Relaxed structures: Imma Ca3GeO(121) on P42/mnm SnO2(110)

1 cell of Ca3GeO(121) on 3 of SnO2(110), with [1-11] along [1-10]; the film is strained by +2.2% and +1.1% in the plane and −0.6% along its normal. The learned potential PET-MAD placed the film on the substrate, for up to three pairs of terminations. DFT then relaxed up to 6 Å on each side of the interface, with the rest of the substrate held and the rest of the film rigid, and the same atoms of each slab alone.

The interface (42 Ca, 14 Ge, 86 O and 36 Sn atoms), relaxed in r2SCAN+rVV10:
178
Lattice="0 6.7203 0 -9.6145 0 0 0 0 56" pbc="T T F"
O -6.411 0 6.507
O -3.206 0 6.507
O -0.001 0 6.507
O -8.012 2.111 7.681
O -4.807 2.111 7.681
O -1.602 2.111 7.681
O -8.013 4.6 7.678
O -4.808 4.6 7.678
O -1.603 4.6 7.678
Sn -8.012 6.716 7.673
Sn -4.808 6.716 7.673
Sn -1.603 6.716 7.673
Sn -6.411 3.356 7.943
Sn -3.206 3.356 7.943
Sn -0.001 3.356 7.943
O -9.613 6.716 9.12
O -6.408 6.716 9.12
O -3.203 6.716 9.12
O -6.41 3.359 9.936
O -3.205 3.359 9.936
O -0.001 3.359 9.936
O -8.012 1.313 11.214
O -4.807 1.313 11.214
O -1.602 1.313 11.214
O -8.012 5.403 11.215
O -4.807 5.403 11.215
O -1.603 5.403 11.215
Sn -6.41 6.718 11.167
Sn -3.205 6.718 11.167
Sn 0 6.718 11.167
Sn -8.012 3.358 11.256
Sn -4.808 3.358 11.256
Sn -1.603 3.358 11.256
O -6.41 3.36 12.513
O -3.205 3.36 12.513
O 0 3.36 12.513
O -6.41 0 13.261
O -3.205 0 13.261
O 0 0 13.261
Sn -8.012 0 14.567
Sn -4.807 0 14.567
Sn -1.602 0 14.567
O -8.012 2.054 14.567
O -4.807 2.054 14.567
O -1.602 2.054 14.567
Sn -6.41 3.36 14.567
Sn -3.205 3.36 14.567
Sn 0 3.36 14.567
O -8.012 4.666 14.567
O -4.807 4.666 14.567
O -1.602 4.666 14.567
O -6.41 0 15.873
O -3.205 0 15.873
O 0 0 15.873
O -6.41 3.36 16.621
O -3.205 3.36 16.621
O 0 3.36 16.621
Sn -6.41 0 17.927
Sn -3.205 0 17.927
Sn 0 0 17.927
O -8.012 1.306 17.927
O -4.807 1.306 17.927
O -1.602 1.306 17.927
Sn -8.012 3.36 17.927
Sn -4.807 3.36 17.927
Sn -1.602 3.36 17.927
O -8.012 5.414 17.927
O -4.807 5.414 17.927
O -1.602 5.414 17.927
O -6.41 3.36 19.233
O -3.205 3.36 19.233
O 0 3.36 19.233
O -6.41 0 19.981
O -3.205 0 19.981
O 0 0 19.981
Sn -4.808 0.001 21.208
Sn -8.071 0.001 21.32
Sn -1.543 0.002 21.316
O -8.013 2.059 21.303
O -4.804 2.058 21.341
O -1.605 2.062 21.312
Sn -6.419 3.357 21.285
Sn -3.195 3.364 21.285
Sn 0 3.361 21.321
O -8.01 4.661 21.316
O -4.81 4.664 21.342
O -1.601 4.663 21.305
O -3.203 0.006 22.546
O -6.411 0.001 22.552
O -0.002 0.001 22.644
O -6.459 3.321 23.37
O -3.154 3.397 23.371
O -0.001 3.361 23.429
Sn -6.414 0.063 24.513
Sn -3.198 6.656 24.503
Sn -4.808 3.36 24.612
O -4.778 1.285 24.697
O -4.83 5.435 24.683
Sn -8.015 3.316 24.753
Sn -1.599 3.408 24.755
O -8.013 1.273 24.91
O -1.6 5.452 24.908
O -1.683 1.295 25.043
O -7.94 5.429 25.035
Sn -0.002 0.006 25.562
O -3.312 3.286 26.022
O -6.302 3.449 26.022
O 0 3.362 26.102
Ca -2.479 1.484 27.254
Ca -7.184 5.223 27.255
Ca -4.789 3.414 27.928
Ge -0.008 0.001 28.407
Ca -0.015 3.336 28.389
Ge -4.811 6.7 28.58
O -2.399 3.205 28.692
O -7.265 3.517 28.691
Ca -7.097 1.555 29.752
Ca -2.474 5.17 29.777
Ca -2.64 1.912 30.413
Ca -7.123 4.809 30.421
Ca -0.023 0.122 31.623
O -7.26 0.018 31.786
O -2.409 0.002 31.785
Ge -0.015 3.358 31.838
Ge -4.83 3.379 31.907
Ca -4.835 6.632 31.879
Ca -7.239 1.84 33.281
Ca -2.236 4.912 33.285
Ca -2.443 1.546 33.572
Ca -7.444 5.194 33.568
Ca -4.845 3.522 34.944
Ge -4.842 0.017 35.078
Ge -0.048 0.016 35.072
O -7.251 3.376 35.077
O -2.442 3.377 35.078
Ca -0.041 3.231 35.212
Ca -7.054 1.56 36.587
Ca -2.443 5.209 36.584
Ca -2.648 1.842 36.871
Ca -7.261 4.915 36.874
Ca -0.049 0.171 38.247
O -7.26 0.026 38.38
O -2.455 0.025 38.38
Ge -4.866 3.385 38.375
Ge -0.046 3.385 38.38
Ca -4.86 6.6 38.514
Ca -7.262 1.858 39.886
Ca -2.258 4.929 39.89
Ca -2.466 1.564 40.177
Ca -7.466 5.211 40.173
Ca -4.868 3.54 41.549
Ge -4.865 0.034 41.683
Ge -0.07 0.034 41.677
O -7.274 3.394 41.682
O -2.465 3.395 41.683
Ca -0.064 3.249 41.817
Ca -7.077 1.578 43.193
Ca -2.466 5.227 43.189
Ca -2.67 1.86 43.476
Ca -7.284 4.933 43.48
O -7.275 0.012 44.948
O -2.496 0.061 44.948
Ca -0.074 0.173 44.894
Ge -4.885 3.402 44.97
Ge -0.062 3.397 44.973
Ca -4.883 6.611 45.062
Ca -7.247 1.871 46.359
Ca -2.332 4.932 46.365
Ca -2.548 1.596 46.904
Ca -7.413 5.201 46.902
Ge -0.113 0.059 48.132
Ge -4.92 0.019 48.156
Ca -4.909 3.48 48.213
O -7.319 3.1 48.272
Ca -0.102 3.301 48.268
O -2.491 3.688 48.265
Ca -7.295 1.133 49.467
Ca -2.497 5.655 49.466

The strained slab of Imma Ca3GeO(121) alone (42 Ca, 14 Ge and 14 O atoms), relaxed in r2SCAN+rVV10:
70
Lattice="0 6.7203 0 -9.6145 0 0 0 0 35.84" pbc="T T F"
Ca -2.43 1.103 6.832
Ca -7.247 5.63 6.83
O -2.431 3.077 8.034
Ca -4.824 3.421 8.019
O -7.225 3.658 8.031
Ca -0.019 3.319 8.075
Ge -0.015 0.021 8.151
Ge -4.821 6.709 8.169
Ca -7.157 1.582 9.395
Ca -2.407 5.152 9.403
Ca -2.53 1.835 9.922
Ca -7.247 4.897 9.924
Ca -0.027 0.122 11.245
O -7.253 0.035 11.345
Ge -4.836 3.368 11.315
Ge -0.018 3.364 11.319
O -2.419 6.7 11.344
Ca -4.837 6.623 11.412
Ca -7.24 1.835 12.822
Ca -2.237 4.907 12.826
Ca -2.444 1.542 13.113
Ca -7.445 5.189 13.109
Ca -4.846 3.517 14.485
Ge -4.843 0.012 14.619
Ge -0.049 0.011 14.613
O -7.252 3.372 14.618
O -2.443 3.372 14.619
Ca -0.042 3.226 14.753
Ca -7.055 1.556 16.128
Ca -2.444 5.204 16.125
Ca -2.649 1.838 16.412
Ca -7.263 4.91 16.416
Ca -0.05 0.166 17.788
O -7.262 0.021 17.921
O -2.456 0.02 17.921
Ge -4.867 3.38 17.916
Ge -0.047 3.381 17.921
Ca -4.861 6.595 18.055
Ca -7.263 1.853 19.428
Ca -2.259 4.925 19.431
Ca -2.467 1.559 19.718
Ca -7.467 5.206 19.715
Ca -4.869 3.535 21.09
Ge -4.866 0.029 21.224
Ge -0.071 0.029 21.218
O -7.275 3.389 21.223
O -2.466 3.39 21.224
Ca -0.065 3.244 21.358
Ca -7.078 1.573 22.734
Ca -2.467 5.222 22.73
Ca -2.671 1.855 23.017
Ca -7.285 4.928 23.021
Ca -0.075 0.168 24.435
O -7.276 0.007 24.489
O -2.498 0.056 24.489
Ge -4.886 3.397 24.511
Ge -0.063 3.392 24.514
Ca -4.884 6.606 24.603
Ca -7.248 1.866 25.9
Ca -2.333 4.927 25.906
Ca -2.549 1.591 26.445
Ca -7.414 5.196 26.443
Ge -4.922 0.015 27.698
Ge -0.114 0.054 27.673
O -7.32 3.095 27.813
Ca -0.103 3.296 27.809
Ca -4.91 3.475 27.754
O -2.492 3.683 27.806
Ca -7.296 1.128 29.009
Ca -2.498 5.65 29.007

The interface (42 Ca, 14 Ge, 86 O and 36 Sn atoms), relaxed in r2SCAN+rVV10:
178
Lattice="0 6.7203 0 -9.6145 0 0 0 0 57.6" pbc="T T F"
O -6.411 0 7.238
O -3.206 0 7.238
O -0.001 0 7.238
O -8.012 2.111 8.411
O -4.807 2.111 8.411
O -1.602 2.111 8.411
O -8.013 4.6 8.408
O -4.808 4.6 8.408
O -1.603 4.6 8.408
Sn -8.012 6.716 8.403
Sn -4.808 6.716 8.403
Sn -1.603 6.716 8.403
Sn -6.411 3.356 8.674
Sn -3.206 3.356 8.674
Sn -0.001 3.356 8.674
O -9.613 6.716 9.851
O -6.408 6.716 9.851
O -3.203 6.716 9.851
O -6.41 3.359 10.667
O -3.205 3.359 10.667
O -0.001 3.359 10.667
O -8.012 1.313 11.944
O -4.807 1.313 11.944
O -1.602 1.313 11.944
O -8.012 5.403 11.945
O -4.807 5.403 11.945
O -1.603 5.403 11.945
Sn -6.41 6.718 11.897
Sn -3.205 6.718 11.897
Sn 0 6.718 11.897
Sn -8.012 3.358 11.987
Sn -4.808 3.358 11.987
Sn -1.603 3.358 11.987
O -6.41 3.36 13.243
O -3.205 3.36 13.243
O 0 3.36 13.243
O -6.41 0 13.991
O -3.205 0 13.991
O 0 0 13.991
Sn -8.012 0 15.297
Sn -4.807 0 15.297
Sn -1.602 0 15.297
O -8.012 2.054 15.297
O -4.807 2.054 15.297
O -1.602 2.054 15.297
Sn -6.41 3.36 15.297
Sn -3.205 3.36 15.297
Sn 0 3.36 15.297
O -8.012 4.666 15.297
O -4.807 4.666 15.297
O -1.602 4.666 15.297
O -6.41 0 16.603
O -3.205 0 16.603
O 0 0 16.603
O -6.41 3.36 17.351
O -3.205 3.36 17.351
O 0 3.36 17.351
Sn -6.41 0 18.657
Sn -3.205 0 18.657
Sn 0 0 18.657
O -8.012 1.306 18.657
O -4.807 1.306 18.657
O -1.602 1.306 18.657
Sn -8.012 3.36 18.657
Sn -4.807 3.36 18.657
Sn -1.602 3.36 18.657
O -8.012 5.414 18.657
O -4.807 5.414 18.657
O -1.602 5.414 18.657
O -6.41 3.36 19.964
O -3.205 3.36 19.964
O 0 3.36 19.964
O -6.41 0 20.712
O -3.205 0 20.712
O 0 0 20.712
Sn -4.806 0.001 21.936
Sn -8.072 0.002 22.044
O -8.009 2.062 22.044
O -1.601 2.06 22.034
Sn -6.419 3.365 22.017
Sn -3.195 3.357 22.016
O -8.013 4.663 22.036
O -1.605 4.661 22.049
Sn -1.542 0.001 22.051
O -4.811 2.057 22.073
Sn 0.001 3.361 22.054
O -4.803 4.665 22.075
O -6.41 0.007 23.272
O -3.204 0.003 23.282
O -9.611 0.004 23.371
O -3.155 3.315 24.105
O -6.459 3.396 24.107
O -9.612 3.358 24.166
Sn -3.196 0.061 25.243
Sn -6.418 6.654 25.226
Sn -4.805 3.358 25.347
O -4.837 1.28 25.448
O -4.785 5.436 25.423
Sn -1.597 3.315 25.49
Sn -8.015 3.408 25.495
O -1.603 1.272 25.657
O -8.009 5.452 25.653
O -7.925 1.294 25.783
O -1.67 5.43 25.768
Sn -9.608 0.009 26.325
O -6.301 3.286 26.759
O 0.001 3.363 26.844
O -3.312 3.457 26.758
Ca -7.107 1.464 27.98
Ca -2.414 5.228 27.98
Ca -4.842 3.457 28.657
Ca -9.586 3.325 29.14
Ge -9.59 6.715 29.208
O -7.184 3.187 29.44
O -2.336 3.535 29.44
Ge -4.787 6.683 29.393
Ca -2.547 1.668 30.664
Ca -7.133 5.059 30.711
Ca -6.883 1.782 31.053
Ca -2.511 4.949 31.059
Ca -9.584 0.155 32.422
O -7.188 0.044 32.606
O -2.35 0.004 32.604
Ge -9.541 3.391 32.618
Ge -4.739 3.38 32.69
Ca -4.773 6.627 32.725
Ca -7.17 1.86 34.092
Ca -2.166 4.931 34.096
Ca -2.374 1.566 34.383
Ca -7.374 5.213 34.379
Ca -4.776 3.542 35.755
Ge -9.593 0.035 35.883
Ge -4.773 0.036 35.888
O -7.182 3.396 35.888
O -2.373 3.396 35.888
Ca -9.586 3.251 36.023
Ca -6.985 1.58 37.398
Ca -2.374 5.229 37.395
Ca -2.578 1.862 37.682
Ca -7.192 4.935 37.685
Ca -9.594 0.19 39.057
O -7.191 0.045 39.191
O -2.386 0.044 39.19
Ge -9.591 3.405 39.191
Ge -4.797 3.404 39.185
Ca -4.79 6.619 39.325
Ca -7.192 1.877 40.697
Ca -2.189 4.949 40.701
Ca -2.396 1.583 40.988
Ca -7.397 5.231 40.984
Ca -4.798 3.559 42.36
Ge -4.795 0.053 42.494
Ge -0.001 0.053 42.488
O -7.204 3.413 42.493
O -2.395 3.414 42.493
Ca -9.609 3.268 42.628
Ca -7.007 1.597 44.003
Ca -2.396 5.246 44
Ca -2.601 1.879 44.287
Ca -7.215 4.952 44.29
Ca -9.611 0.206 45.684
O -7.206 0.049 45.755
O -2.419 0.063 45.758
Ge -4.848 3.409 45.802
Ge -0.041 3.427 45.809
Ca -4.806 6.619 45.869
Ca -2.444 1.786 47.329
Ca -7.405 5.058 47.33
Ca -7.146 1.714 47.583
Ca -2.268 5.128 47.585
Ge -9.608 0.088 48.937
Ge -4.801 0.046 48.962
Ca -4.8 3.518 49.095
O -2.396 3.086 49.166
Ca -9.603 3.312 49.183
O -7.228 3.755 49.16
Ca -2.433 1.082 50.345
Ca -7.215 5.762 50.336

The strained slab of Imma Ca3GeO(121) alone (42 Ca, 14 Ge and 14 O atoms), relaxed in r2SCAN+rVV10:
70
Lattice="0 6.7203 0 -9.6145 0 0 0 0 35.84" pbc="T T F"
Ca -7.171 1.054 6.761
Ca -2.34 5.71 6.76
Ca -4.778 3.455 7.922
O -7.164 3.058 7.952
Ca -9.58 3.321 8.008
O -2.377 3.708 7.952
Ge -9.579 0.037 8.153
Ge -4.772 0.003 8.166
Ca -2.471 1.687 9.516
Ca -7.202 5.08 9.53
Ca -7.031 1.752 9.764
Ca -2.359 5.012 9.771
Ca -9.579 0.158 11.24
O -7.179 0.033 11.346
O -2.353 0.024 11.344
Ge -9.542 3.396 11.29
Ge -4.739 3.378 11.283
Ca -4.77 6.628 11.427
Ca -7.167 1.858 12.821
Ca -2.163 4.93 12.825
Ca -2.371 1.564 13.112
Ca -7.371 5.212 13.108
Ca -4.773 3.54 14.484
Ge -9.59 0.034 14.612
Ge -4.77 0.034 14.618
O -7.179 3.394 14.617
O -2.369 3.395 14.617
Ca -9.583 3.249 14.752
Ca -6.982 1.578 16.127
Ca -2.371 5.227 16.124
Ca -2.575 1.86 16.411
Ca -7.189 4.933 16.415
Ca -9.591 0.189 17.787
O -7.188 0.043 17.92
O -2.383 0.043 17.919
Ge -9.588 3.403 17.92
Ge -4.794 3.403 17.915
Ca -4.787 6.618 18.054
Ca -7.189 1.876 19.427
Ca -2.186 4.947 19.43
Ca -2.393 1.582 19.717
Ca -7.394 5.229 19.713
Ca -4.795 3.558 21.089
Ge -9.612 0.051 21.217
Ge -4.792 0.052 21.223
O -7.201 3.412 21.222
O -2.392 3.412 21.223
Ca -9.606 3.267 21.357
Ca -7.004 1.596 22.733
Ca -2.393 5.245 22.729
Ca -2.598 1.878 23.016
Ca -7.212 4.951 23.02
Ca -9.608 0.204 24.413
O -7.203 0.048 24.484
O -2.416 0.062 24.487
Ge -4.845 3.408 24.531
Ge -0.038 3.426 24.538
Ca -4.803 6.617 24.599
Ca -2.441 1.784 26.059
Ca -7.402 5.056 26.059
Ca -7.143 1.713 26.312
Ca -2.265 5.126 26.314
Ge -4.798 0.045 27.691
Ge -9.605 0.086 27.666
Ca -4.797 3.516 27.825
O -2.393 3.085 27.895
Ca -9.6 3.311 27.912
O -7.225 3.753 27.889
Ca -2.43 1.081 29.075
Ca -7.212 5.761 29.066
